Relaxed crystal structures

TiS2 (R-3m), relaxed in rev-vdW-DF2:
{"group": "R-3m", "cell": {"a": 3.392, "c": 18.666}, "sites": [["Ti", "3a", 0, 0, 0], ["S", "6c", 0, 0, 0.4094]]}
